Relaxed structures from a DFT study of these cases:
- trichloro(cyclopentadienyl)hafnium adsorbed on a full inhibitor layer of (dimethylamino)trimethylsilane (bound by SiMe3(NMe2) + H* → SiC3H9* + C2H7N; 2.5 per nm²) on amorphous HfO2 with 6.7 OH per nm²
- the reaction O-[C3H9Si]* + HfCpCl3 → O-Hf(C5H5)Cl2* + [C3H9Si]Cl (HfCpCl3 = trichloro(cyclopentadienyl)hafnium) at a full inhibitor layer of (dimethylamino)trimethylsilane (bound by SiMe3(NMe2) + H* → SiC3H9* + C2H7N; 2.5 per nm²) on amorphous HfO2 with 6.7 OH per nm²
- the reaction O-H* + HfCpCl3 → O-Hf(C5H5)Cl2* + HCl (HfCpCl3 = trichloro(cyclopentadienyl)hafnium) at a full inhibitor layer of (dimethylamino)trimethylsilane (bound by SiMe3(NMe2) + H* → SiC3H9* + C2H7N; 2.5 per nm²) on amorphous HfO2 with 6.7 OH per nm²
- the reaction O-H* + HfCpCl3 → O-HfCl3* + CpH (HfCpCl3 = trichloro(cyclopentadienyl)hafnium) at a full inhibitor layer of (dimethylamino)trimethylsilane (bound by SiMe3(NMe2) + H* → SiC3H9* + C2H7N; 2.5 per nm²) on amorphous HfO2 with 6.7 OH per nm²
- trichloro(cyclopentadienyl)hafnium adsorbed on a full inhibitor layer of (dimethylamino)trimethylsilane (bound by SiMe3(NMe2) + H* → SiC3H9* + C2H7N; 2.5 per nm²), less one molecule per cell, on amorphous HfO2 with 6.7 OH per nm²
- the reaction O-H* + HfCpCl3 → O-HfCl3* + CpH (HfCpCl3 = trichloro(cyclopentadienyl)hafnium) at a full inhibitor layer of (dimethylamino)trimethylsilane (bound by SiMe3(NMe2) + H* → SiC3H9* + C2H7N; 2.5 per nm²), less one molecule per cell, on amorphous HfO2 with 6.7 OH per nm²
- the reaction O-H* + HfCpCl3 → O-Hf(C5H5)Cl2* + HCl (HfCpCl3 = trichloro(cyclopentadienyl)hafnium) at a full inhibitor layer of (dimethylamino)trimethylsilane (bound by SiMe3(NMe2) + H* → SiC3H9* + C2H7N; 2.5 per nm²), less one molecule per cell, on amorphous HfO2 with 6.7 OH per nm²
- the reaction O-[C3H9Si]* + HfCpCl3 → O-Hf(C5H5)Cl2* + [C3H9Si]Cl (HfCpCl3 = trichloro(cyclopentadienyl)hafnium) at a full inhibitor layer of (dimethylamino)trimethylsilane (bound by SiMe3(NMe2) + H* → SiC3H9* + C2H7N; 2.5 per nm²), less one molecule per cell, on amorphous HfO2 with 6.7 OH per nm²

They can include metastable forms and reference structures, such as a clean host or a free molecule. Learned potentials proposed many of the starting structures, and made any amorphous part.

A slab (C11Cl3H35Hf29O63Si2), relaxed in r2SCAN+rVV10 with the first 49 atoms held:
143
Lattice="11.0452 0 0 -0.3012 10.8186 0 0 0 30" pbc="T T F"
H 3.936 6.808 6
O 4.147 7.473 6.655
H 0.503 1.544 7.021
H 2.618 3.776 7.005
O 1.034 0.885 7.479
O 1.971 3.436 7.627
H 6.892 8.544 7.691
O 1.544 9.102 7.87
O 9.528 8.735 8.066
Hf 3.057 7.979 8.209
H 4.377 10.627 8.22
O 2.018 6.307 8.3
O 4.565 9.685 8.312
O 6.901 8.257 8.61
Hf -0.088 9.996 8.559
O 10.165 4.413 8.75
Hf 2.333 1.742 8.914
O 4.261 1.958 8.916
Hf 1.026 4.792 8.981
H 6.879 6.044 8.958
O 9.872 0.572 9.287
O 6.962 5.309 9.578
O 7.571 2.533 9.751
Hf 8.725 8.243 9.782
O 1.72 0.124 9.932
Hf 5.617 9.168 10.042
O 1.548 3.061 10.13
Hf 8.717 4.309 10.109
O 3.958 7.954 10.117
Hf 5.618 2.347 10.356
O 9.403 6.454 10.389
O 10.53 9.066 10.431
O 5.564 0.263 10.567
Hf 8.797 1.012 10.78
O 7.66 9.826 10.836
O 0.983 5.385 10.872
O 5.046 4.194 10.951
O 6.887 7.56 10.973
O 9.74 2.813 11.216
Hf 6.206 5.764 11.69
O 1.466 8.172 11.661
Hf 0.733 10.249 11.7
Hf -0.152 6.857 11.828
Hf 0.517 3.438 11.92
O 7.726 4.499 11.956
O 4.279 2.079 12.061
O 6.846 1.814 12.203
Hf 3.387 7.977 12.179
O 5.192 9.052 12.168
O 9.982 0.158 12.237
O 0.978 1.489 12.334
O 4.174 6.113 12.333
O 10.308 5.027 12.604
O 2.806 10.173 12.55
Hf 5.178 0.304 12.666
Hf 4.004 4.021 12.709
Hf 7.387 8.716 12.742
O 9.397 8.089 12.767
O 2.101 3.793 13.212
O 6.744 6.854 13.458
O 6.71 10.461 13.494
Hf 7.403 3.081 13.67
O 5.666 4.177 13.699
O 0.457 9.893 13.718
O 0.355 6.881 13.911
Hf 10.798 1.073 13.98
O 8.854 1.725 14.178
O 3.006 8.077 14.231
O -0.079 3.16 14.316
O 4.437 0.101 14.559
Hf 10.165 5.142 14.583
Hf 10.138 8.572 14.742
Hf 2.246 10.077 14.735
O 8.204 4.695 14.788
O 7.96 8.748 14.821
O 1.603 1.256 15.048
O 6.507 1.797 15.112
O 3.149 5.117 15.086
Hf 7.971 0.137 15.172
Hf 1.83 3.361 15.249
H 5.736 4.779 15.154
Hf 7.335 6.676 15.336
O 9.671 10.506 15.322
Hf 1.888 6.806 15.364
O 9.374 6.817 15.604
O 0.713 5.109 15.783
O 3.951 2.833 15.918
O 0.966 8.578 15.865
O 5.835 5.261 16.038
Hf 4.952 1.148 16.243
O 6.006 7.885 16.36
H 5.115 7.562 16.535
H 6.112 9.258 16.51
O 6.247 10.33 16.61
O 2.991 10.612 16.68
Hf 4.044 4.665 16.942
O 3.115 6.616 17.132
Cl 8.639 1.623 17.314
O 2.149 3.708 17.385
H 2.325 10.786 17.353
H 9.963 4.007 17.5
H 0.561 1.128 17.635
H 3.001 6.984 18.013
O 5.544 1.274 18.19
C 10.507 4.28 18.405
H 10.65 5.363 18.399
Cl 8.272 9.069 18.454
Hf 7.111 0.244 18.631
C 0.823 1.523 18.622
Si 1.078 3.377 18.617
H 2.969 9.041 18.554
O 4.623 4.788 18.801
H 5.359 7.898 18.787
H 1.741 1.032 18.962
H 9.86 4.024 19.25
H 7.59 4.623 19.151
C 3.752 9.305 19.249
H 0.022 1.228 19.305
H 7.234 6.336 19.399
C 4.969 8.729 19.358
H 3.692 0.563 19.78
C 7.168 5.344 19.858
C 1.805 3.907 20.242
Si 5.412 4.857 20.249
C 3.637 10.417 20.237
H 5.38 2.4 20.34
H 1.988 4.984 20.266
H 2.75 3.404 20.44
C 5.721 9.415 20.414
Cl 8.171 1.223 20.552
H 7.806 5.347 20.745
H 6.697 9.113 20.77
C 4.966 10.431 20.907
H 4.34 7.025 20.966
H 2.844 10.218 20.972
C 5.352 3.191 21.089
H 1.111 3.667 21.052
C 4.596 6.069 21.42
H 5.55 0.3 21.689
H 4.448 3.078 21.69
H 6.213 3.055 21.746
H 3.682 5.639 21.835
H 5.268 6.271 22.259

A slab (C6Cl3H29Hf29O63Si2), relaxed in r2SCAN+rVV10 with the first 49 atoms held:
132
Lattice="11.0452 0 0 -0.3012 10.8186 0 0 0 30" pbc="T T F"
H 3.936 6.808 6
O 4.147 7.473 6.655
H 0.503 1.544 7.021
H 2.618 3.776 7.005
O 1.034 0.885 7.479
O 1.971 3.436 7.627
H 6.892 8.544 7.691
O 1.544 9.102 7.87
O 9.528 8.735 8.066
Hf 3.057 7.979 8.209
H 4.377 10.627 8.22
O 2.018 6.307 8.3
O 4.565 9.685 8.312
O 6.901 8.257 8.61
Hf -0.088 9.996 8.559
O 10.165 4.413 8.75
Hf 2.333 1.742 8.914
O 4.261 1.958 8.916
Hf 1.026 4.792 8.981
H 6.879 6.044 8.958
O 9.872 0.572 9.287
O 6.962 5.309 9.578
O 7.571 2.533 9.751
Hf 8.725 8.243 9.782
O 1.72 0.124 9.932
Hf 5.617 9.168 10.042
O 1.548 3.061 10.13
Hf 8.717 4.309 10.109
O 3.958 7.954 10.117
Hf 5.618 2.347 10.356
O 9.403 6.454 10.389
O 10.53 9.066 10.431
O 5.564 0.263 10.567
Hf 8.797 1.012 10.78
O 7.66 9.826 10.836
O 0.983 5.385 10.872
O 5.046 4.194 10.951
O 6.887 7.56 10.973
O 9.74 2.813 11.216
Hf 6.206 5.764 11.69
O 1.466 8.172 11.661
Hf 0.733 10.249 11.7
Hf -0.152 6.857 11.828
Hf 0.517 3.438 11.92
O 7.726 4.499 11.956
O 4.279 2.079 12.061
O 6.846 1.814 12.203
Hf 3.387 7.977 12.179
O 5.192 9.052 12.168
O 9.948 0.17 12.258
O 0.965 1.48 12.335
O 4.178 6.11 12.333
O 2.801 10.162 12.522
Hf 5.168 0.298 12.644
O 10.306 5.028 12.597
Hf 4.003 4.019 12.715
O 9.389 8.089 12.768
Hf 7.376 8.728 12.754
O 2.101 3.78 13.206
O 6.729 6.87 13.457
O 6.678 10.463 13.548
Hf 7.424 3.074 13.672
O 5.689 4.15 13.675
O 0.445 9.901 13.714
O 0.36 6.876 13.904
Hf 10.786 1.072 13.994
O 2.999 8.101 14.226
O 8.843 1.715 14.273
O -0.084 3.164 14.29
O 4.367 0.211 14.5
Hf 10.191 5.14 14.579
Hf 10.137 8.571 14.73
Hf 2.228 10.074 14.734
O 8.23 4.686 14.782
O 7.947 8.741 14.834
H 5.725 4.806 15.036
O 3.142 5.171 15.03
O 1.583 1.264 15.07
Hf 7.949 0.12 15.243
O 6.553 1.802 15.22
Hf 1.838 3.371 15.244
Hf 7.373 6.645 15.329
O 9.658 10.493 15.33
Hf 1.894 6.821 15.371
O 9.404 6.813 15.608
O 3.938 2.904 15.76
O 0.724 5.099 15.799
O 0.949 8.595 15.849
O 5.833 5.289 15.922
Hf 4.868 1.223 16.162
H 6.09 9.177 16.547
O 6.104 10.244 16.595
O 3.059 10.525 16.632
O 6.345 7.793 16.671
Hf 4.068 4.759 16.888
O 3.078 6.63 17.126
H 5.727 7.425 17.311
O 2.265 3.716 17.378
H 10.173 3.375 17.493
H 2.631 10.373 17.479
Cl 8.625 0.839 17.799
H 3.223 7.227 17.871
H 1.049 0.964 17.968
O 5.3 1.36 18.16
H 10.535 4.937 18.246
C 10.602 3.855 18.379
H 7.948 5.688 18.351
O 4.954 4.956 18.606
Si 1.317 3.318 18.694
Hf 6.14 10.787 18.661
C 1.396 1.463 18.879
H 7.254 7.179 19.023
H 2.425 1.15 19.085
Cl 4.626 8.936 19.078
H 9.968 3.569 19.223
C 7.502 6.141 19.244
H 7.213 2.999 19.492
H 0.767 1.117 19.703
Si 6.041 5.134 19.842
H 8.28 6.147 20.013
H 2.029 5.249 20.083
C 2.012 4.162 20.196
C 6.674 3.458 20.326
H 3.036 3.832 20.381
H 5.868 2.782 20.615
Cl 7.245 0.036 20.887
H 4.804 6.931 21.04
H 1.417 3.926 21.082
H 7.367 3.523 21.168
C 5.227 5.96 21.298
H 4.428 5.34 21.71
H 5.96 6.122 22.093

A slab (C6H30Hf28O63Si2), relaxed in r2SCAN+rVV10 with the first 49 atoms held:
129
Lattice="11.0452 0 0 -0.3012 10.8186 0 0 0 30" pbc="T T F"
H 3.936 6.808 6
O 4.147 7.473 6.655
H 0.503 1.544 7.021
H 2.618 3.776 7.005
O 1.034 0.885 7.479
O 1.971 3.436 7.627
H 6.892 8.544 7.691
O 1.544 9.102 7.87
O 9.528 8.735 8.066
Hf 3.057 7.979 8.209
H 4.377 10.627 8.22
O 2.018 6.307 8.3
O 4.565 9.685 8.312
O 6.901 8.257 8.61
Hf -0.088 9.996 8.559
O 10.165 4.413 8.75
Hf 2.333 1.742 8.914
O 4.261 1.958 8.916
Hf 1.026 4.792 8.981
H 6.879 6.044 8.958
O 9.872 0.572 9.287
O 6.962 5.309 9.578
O 7.571 2.533 9.751
Hf 8.725 8.243 9.782
O 1.72 0.124 9.932
Hf 5.617 9.168 10.042
O 1.548 3.061 10.13
Hf 8.717 4.309 10.109
O 3.958 7.954 10.117
Hf 5.618 2.347 10.356
O 9.403 6.454 10.389
O 10.53 9.066 10.431
O 5.564 0.263 10.567
Hf 8.797 1.012 10.78
O 7.66 9.826 10.836
O 0.983 5.385 10.872
O 5.046 4.194 10.951
O 6.887 7.56 10.973
O 9.74 2.813 11.216
Hf 6.206 5.764 11.69
O 1.466 8.172 11.661
Hf 0.733 10.249 11.7
Hf -0.152 6.857 11.828
Hf 0.517 3.438 11.92
O 7.726 4.499 11.956
O 4.279 2.079 12.061
O 6.846 1.814 12.203
Hf 3.387 7.977 12.179
O 5.192 9.052 12.168
O 9.968 0.175 12.26
O 0.996 1.49 12.349
O 4.18 6.121 12.348
O 2.787 10.184 12.55
Hf 5.164 0.299 12.628
O 10.291 5.046 12.6
Hf 7.388 8.703 12.742
Hf 4.043 3.959 12.819
O 9.408 8.103 12.789
O 2.077 3.982 13.152
O 6.753 6.896 13.473
O 6.704 10.469 13.48
Hf 7.494 3.15 13.592
O 5.811 4.309 13.605
O 0.447 9.914 13.733
O 0.379 6.887 13.926
Hf 10.788 1.072 13.993
O -0.059 3.164 14.21
O 3 8.112 14.244
O 8.863 1.742 14.268
O 4.467 0.071 14.525
Hf 10.23 5.163 14.585
O 8.291 4.705 14.823
Hf 10.148 8.612 14.751
O 7.951 8.78 14.834
Hf 2.252 10.079 14.754
O 3.886 2.813 14.911
H 5.796 4.889 14.94
O 6.55 1.901 15.049
Hf 7.903 0.15 15.141
O 1.559 1.24 15.083
Hf 1.871 3.338 15.117
O 3.219 5.236 15.108
Hf 7.425 6.714 15.376
Hf 1.905 6.82 15.381
O 9.624 10.537 15.401
O 9.462 6.853 15.631
O 0.761 5.049 15.814
O 5.879 5.334 15.865
O 0.989 8.638 15.871
Hf 4.868 1.415 15.966
O 3.097 10.765 16.688
O 6.208 10.802 16.689
Hf 4.187 4.823 16.871
O 6.615 7.721 16.914
H 6.076 9.887 16.996
O 2.519 3.468 17.178
O 2.936 6.567 17.201
H 0.029 1.585 17.319
H 10.376 3.222 17.347
H 2.775 0.057 17.411
O 5.106 2.924 17.475
H 6.002 7.247 17.49
C 10.953 2.491 17.922
H 5.982 3.029 17.86
H 7.705 4.216 18.012
H 3.029 7.071 18.012
H 8.256 5.853 18.335
Si 1.547 3.18 18.499
O 4.997 5.614 18.524
H 10.35 2.22 18.794
C 7.804 4.971 18.8
H 0.778 5.505 18.821
H 2.264 0.9 19.241
C 1.299 4.769 19.438
H 8.524 4.591 19.529
C 2.395 1.926 19.595
Si 6.183 5.433 19.637
H 3.466 2.126 19.662
H 2.254 5.199 19.752
H 6.69 7.845 19.841
H 0.703 4.593 20.338
H 5.592 3.118 20.359
C 6.427 7.047 20.541
H 1.984 1.962 20.608
C 5.694 4.092 20.846
H 5.517 7.346 21.067
H 4.733 4.325 21.312
H 7.229 6.976 21.279
H 6.433 3.987 21.645

A slab (C11Cl3H35Hf29O63Si2), relaxed in r2SCAN+rVV10 with the first 49 atoms held:
143
Lattice="11.0452 0 0 -0.3012 10.8186 0 0 0 30" pbc="T T F"
H 3.936 6.808 6
O 4.147 7.473 6.655
H 0.503 1.544 7.021
H 2.618 3.776 7.005
O 1.034 0.885 7.479
O 1.971 3.436 7.627
H 6.892 8.544 7.691
O 1.544 9.102 7.87
O 9.528 8.735 8.066
Hf 3.057 7.979 8.209
H 4.377 10.627 8.22
O 2.018 6.307 8.3
O 4.565 9.685 8.312
O 6.901 8.257 8.61
Hf -0.088 9.996 8.559
O 10.165 4.413 8.75
Hf 2.333 1.742 8.914
O 4.261 1.958 8.916
Hf 1.026 4.792 8.981
H 6.879 6.044 8.958
O 9.872 0.572 9.287
O 6.962 5.309 9.578
O 7.571 2.533 9.751
Hf 8.725 8.243 9.782
O 1.72 0.124 9.932
Hf 5.617 9.168 10.042
O 1.548 3.061 10.13
Hf 8.717 4.309 10.109
O 3.958 7.954 10.117
Hf 5.618 2.347 10.356
O 9.403 6.454 10.389
O 10.53 9.066 10.431
O 5.564 0.263 10.567
Hf 8.797 1.012 10.78
O 7.66 9.826 10.836
O 0.983 5.385 10.872
O 5.046 4.194 10.951
O 6.887 7.56 10.973
O 9.74 2.813 11.216
Hf 6.206 5.764 11.69
O 1.466 8.172 11.661
Hf 0.733 10.249 11.7
Hf -0.152 6.857 11.828
Hf 0.517 3.438 11.92
O 7.726 4.499 11.956
O 4.279 2.079 12.061
O 6.846 1.814 12.203
Hf 3.387 7.977 12.179
O 5.192 9.052 12.168
O 9.982 0.186 12.256
O 1.011 1.499 12.343
O 4.175 6.124 12.342
Hf 5.173 0.29 12.636
O 10.273 5.048 12.578
O 2.798 10.194 12.567
Hf 4.023 3.965 12.781
O 9.399 8.117 12.799
Hf 7.363 8.653 12.782
O 2.058 4.044 13.139
O 6.757 6.861 13.481
O 6.703 10.437 13.519
Hf 7.458 3.158 13.592
O 5.782 4.297 13.602
O 0.455 9.923 13.729
O 0.392 6.885 13.899
Hf 10.795 1.079 13.978
O -0.068 3.169 14.178
O 2.968 8.106 14.232
O 8.854 1.759 14.28
O 4.491 0.065 14.553
Hf 10.218 5.169 14.558
Hf 10.145 8.615 14.736
O 3.832 2.842 14.774
O 8.272 4.72 14.829
Hf 2.253 10.089 14.761
H 5.657 5.002 14.933
O 7.949 8.741 14.926
O 1.571 1.253 15.052
O 6.511 1.846 15.061
Hf 1.835 3.385 15.089
Hf 7.931 0.171 15.156
O 3.173 5.244 15.159
Hf 1.875 6.831 15.382
O 9.634 10.548 15.386
Hf 7.491 6.64 15.485
O 9.532 6.847 15.58
O 0.727 5.049 15.8
Hf 4.74 1.559 15.884
O 5.767 5.416 15.854
O 0.984 8.665 15.873
Cl 5.227 8.392 16.417
O 3.411 0.051 16.692
H 5.912 9.471 16.803
H 10.386 3.051 16.877
O 7.029 0.055 17.04
Hf 4.141 4.887 16.952
H 0.099 1.454 17.09
O 2.514 3.462 17.143
O 2.827 6.575 17.259
O 5.076 2.981 17.398
H 2.866 0.153 17.477
O 7.533 6.639 17.466
C 10.92 2.405 17.579
H 5.923 3.099 17.856
H 6.754 6.352 17.958
H 2.917 7.161 18.015
H 9.933 10.304 18.096
Si 1.389 3.178 18.347
H 10.214 2.211 18.387
H 0.45 5.449 18.494
H 8.159 8.306 18.462
O 4.901 5.489 18.681
Hf 7.354 0.363 18.925
C 9.305 10.169 18.967
Cl 7.708 2.711 19.097
H 1.958 0.914 19.232
C 0.925 4.764 19.199
C 8.368 9.121 19.151
C 2.104 1.949 19.557
H 1.787 5.27 19.637
H 3.175 2.103 19.7
Cl 5.195 0.11 19.816
H 0.214 4.559 20.005
H 4.44 8.169 20.039
C 9.558 0.191 20.109
H 7.429 6.514 20.071
H 10.145 1.081 20.273
Si 5.037 5.771 20.291
C 7.738 9.326 20.406
H 1.628 2.039 20.537
H 3.027 7.218 20.507
C 4.102 7.345 20.673
H 7.291 4.928 20.808
C 6.837 5.921 20.77
H 6.957 8.713 20.827
H 4.804 3.409 20.992
C 8.288 10.489 20.996
H 3.247 4.234 21.137
C 4.324 4.351 21.273
H 4.226 7.661 21.712
H 6.938 6.364 21.765
H 8.293 0.105 21.94
H 4.505 4.505 22.34

A slab (C11Cl2H34Hf29O63Si2), relaxed in r2SCAN+rVV10 with the first 49 atoms held:
141
Lattice="11.0452 0 0 -0.3012 10.8186 0 0 0 30" pbc="T T F"
H 3.936 6.808 6
O 4.147 7.473 6.655
H 0.503 1.544 7.021
H 2.618 3.776 7.005
O 1.034 0.885 7.479
O 1.971 3.436 7.627
H 6.892 8.544 7.691
O 1.544 9.102 7.87
O 9.528 8.735 8.066
Hf 3.057 7.979 8.209
H 4.377 10.627 8.22
O 2.018 6.307 8.3
O 4.565 9.685 8.312
O 6.901 8.257 8.61
Hf -0.088 9.996 8.559
O 10.165 4.413 8.75
Hf 2.333 1.742 8.914
O 4.261 1.958 8.916
Hf 1.026 4.792 8.981
H 6.879 6.044 8.958
O 9.872 0.572 9.287
O 6.962 5.309 9.578
O 7.571 2.533 9.751
Hf 8.725 8.243 9.782
O 1.72 0.124 9.932
Hf 5.617 9.168 10.042
O 1.548 3.061 10.13
Hf 8.717 4.309 10.109
O 3.958 7.954 10.117
Hf 5.618 2.347 10.356
O 9.403 6.454 10.389
O 10.53 9.066 10.431
O 5.564 0.263 10.567
Hf 8.797 1.012 10.78
O 7.66 9.826 10.836
O 0.983 5.385 10.872
O 5.046 4.194 10.951
O 6.887 7.56 10.973
O 9.74 2.813 11.216
Hf 6.206 5.764 11.69
O 1.466 8.172 11.661
Hf 0.733 10.249 11.7
Hf -0.152 6.857 11.828
Hf 0.517 3.438 11.92
O 7.726 4.499 11.956
O 4.279 2.079 12.061
O 6.846 1.814 12.203
Hf 3.387 7.977 12.179
O 5.192 9.052 12.168
O 9.967 0.181 12.263
O 0.996 1.493 12.348
O 4.175 6.122 12.345
Hf 5.175 0.299 12.644
O 10.283 5.046 12.589
O 2.789 10.196 12.567
Hf 4.034 3.962 12.8
O 9.398 8.105 12.8
Hf 7.373 8.688 12.759
O 2.067 4.004 13.145
O 6.737 6.886 13.475
O 6.706 10.455 13.499
Hf 7.48 3.141 13.589
O 5.8 4.298 13.595
O 0.443 9.914 13.731
O 0.381 6.89 13.912
Hf 10.787 1.069 13.99
O -0.066 3.165 14.198
O 2.999 8.11 14.238
O 8.856 1.739 14.305
O 4.501 0.023 14.557
Hf 10.229 5.166 14.571
Hf 10.142 8.605 14.748
O 8.286 4.701 14.829
Hf 2.251 10.087 14.765
O 3.853 2.806 14.857
H 5.73 4.897 14.931
O 7.927 8.754 14.881
O 6.49 1.859 14.964
O 1.562 1.237 15.068
Hf 1.852 3.362 15.107
O 3.197 5.225 15.122
Hf 7.909 0.15 15.17
Hf 7.45 6.653 15.391
Hf 1.906 6.828 15.372
O 9.623 10.529 15.405
O 9.487 6.84 15.619
O 0.751 5.064 15.799
O 5.829 5.339 15.85
Hf 4.817 1.483 15.924
O 0.986 8.646 15.868
O 3.123 10.798 16.686
Hf 4.168 4.85 16.91
O 6.88 0.24 16.967
H 10.297 3.275 17.007
H 0.011 1.665 17.051
O 6.867 7.372 17.143
O 2.486 3.51 17.164
O 2.947 6.624 17.194
O 5.055 2.943 17.421
H 2.899 0.048 17.488
C 10.856 2.572 17.628
H 6.264 6.869 17.705
H 5.854 3.054 17.962
H 3.012 7.166 17.982
H 9.923 10.587 18.037
H 8.222 8.493 18.157
H 10.186 2.298 18.444
Si 1.368 3.276 18.378
H 0.564 5.6 18.534
O 4.927 5.492 18.629
Hf 7.251 0.373 18.851
C 8.41 9.227 18.931
C 9.283 10.34 18.872
Cl 7.623 2.716 19.147
H 1.91 0.994 19.207
C 0.996 4.884 19.237
C 2.045 2.016 19.575
H 1.891 5.333 19.673
Cl 5.125 0.108 19.823
H 3.11 2.163 19.757
H 7.522 6.437 19.79
H 0.277 4.725 20.046
H 4.531 8.153 20.04
C 9.456 0.243 20.087
Si 5.157 5.753 20.231
C 7.732 9.276 20.176
H 9.98 1.149 20.349
H 1.534 2.074 20.54
H 6.976 8.584 20.512
C 6.985 5.919 20.588
H 3.158 7.189 20.584
H 7.434 4.931 20.693
C 4.241 7.32 20.684
H 4.954 3.382 20.925
C 8.202 10.403 20.892
H 3.413 4.219 21.157
C 4.497 4.325 21.237
H 7.164 6.459 21.522
H 4.428 7.628 21.716
H 7.855 10.729 21.862
H 4.736 4.47 22.295

A slab (C6H30Hf28O63Si2), relaxed in r2SCAN+rVV10 with the first 49 atoms held:
129
Lattice="11.0452 0 0 -0.3012 10.8186 0 0 0 30" pbc="T T F"
H 3.936 6.808 6
O 4.147 7.473 6.655
H 0.503 1.544 7.021
H 2.618 3.776 7.005
O 1.034 0.885 7.479
O 1.971 3.436 7.627
H 6.892 8.544 7.691
O 1.544 9.102 7.87
O 9.528 8.735 8.066
Hf 3.057 7.979 8.209
H 4.377 10.627 8.22
O 2.018 6.307 8.3
O 4.565 9.685 8.312
O 6.901 8.257 8.61
Hf -0.088 9.996 8.559
O 10.165 4.413 8.75
Hf 2.333 1.742 8.914
O 4.261 1.958 8.916
Hf 1.026 4.792 8.981
H 6.879 6.044 8.958
O 9.872 0.572 9.287
O 6.962 5.309 9.578
O 7.571 2.533 9.751
Hf 8.725 8.243 9.782
O 1.72 0.124 9.932
Hf 5.617 9.168 10.042
O 1.548 3.061 10.13
Hf 8.717 4.309 10.109
O 3.958 7.954 10.117
Hf 5.618 2.347 10.356
O 9.403 6.454 10.389
O 10.53 9.066 10.431
O 5.564 0.263 10.567
Hf 8.797 1.012 10.78
O 7.66 9.826 10.836
O 0.983 5.385 10.872
O 5.046 4.194 10.951
O 6.887 7.56 10.973
O 9.74 2.813 11.216
Hf 6.206 5.764 11.69
O 1.466 8.172 11.661
Hf 0.733 10.249 11.7
Hf -0.152 6.857 11.828
Hf 0.517 3.438 11.92
O 7.726 4.499 11.956
O 4.279 2.079 12.061
O 6.846 1.814 12.203
Hf 3.387 7.977 12.179
O 5.192 9.052 12.168
O 9.958 0.168 12.264
O 0.985 1.482 12.341
O 4.176 6.114 12.34
O 2.792 10.178 12.545
Hf 5.16 0.299 12.63
O 10.295 5.041 12.595
Hf 7.387 8.703 12.741
Hf 4.038 3.985 12.794
O 9.406 8.097 12.787
O 2.088 3.909 13.156
O 6.745 6.89 13.469
O 6.696 10.465 13.484
Hf 7.489 3.135 13.603
O 5.795 4.277 13.607
O 0.448 9.908 13.73
O 0.379 6.884 13.92
Hf 10.791 1.068 13.991
O -0.065 3.161 14.219
O 3.007 8.108 14.239
O 8.866 1.735 14.264
O 4.442 0.115 14.523
Hf 10.222 5.162 14.579
Hf 10.151 8.602 14.749
O 8.281 4.701 14.81
O 7.949 8.773 14.83
Hf 2.249 10.08 14.755
H 5.794 4.877 14.927
Hf 7.914 0.139 15.139
O 1.574 1.234 15.07
O 6.564 1.879 15.073
O 3.914 2.858 15.15
Hf 1.862 3.339 15.145
O 3.199 5.209 15.051
Hf 7.412 6.702 15.37
Hf 1.917 6.809 15.38
O 9.631 10.528 15.398
O 9.45 6.847 15.626
O 0.748 5.059 15.805
O 5.873 5.319 15.853
O 0.99 8.627 15.868
Hf 4.911 1.353 16.034
O 3.109 10.698 16.696
O 6.229 10.727 16.69
Hf 4.181 4.704 16.819
O 6.571 7.723 16.89
H 6.121 9.793 16.957
H 10.299 3.019 17.197
O 2.4 3.537 17.221
O 2.995 6.51 17.162
H 0.101 1.47 17.371
H 5.936 7.242 17.437
H 2.509 10.741 17.445
O 5.03 2.807 17.563
C 10.894 2.405 17.881
H 7.639 4.087 17.881
H 3.106 6.968 17.997
H 8.237 5.725 18.163
H 5.539 2.84 18.375
Si 1.37 3.301 18.499
O 4.975 5.456 18.511
H 0.415 5.58 18.555
H 10.244 2.152 18.724
C 7.801 4.846 18.652
H 2.552 1.272 19.332
H 8.559 4.468 19.344
C 0.908 4.928 19.278
Si 6.224 5.319 19.556
C 2.264 2.24 19.749
H 1.794 5.443 19.658
H 6.735 7.731 19.715
H 3.179 2.735 20.084
H 0.229 4.776 20.122
H 5.734 2.99 20.431
C 6.503 6.941 20.433
H 1.645 2.051 20.629
C 5.811 4.005 20.832
H 5.624 7.247 21.006
H 7.345 6.869 21.127
H 4.854 4.232 21.309
H 6.569 3.973 21.619
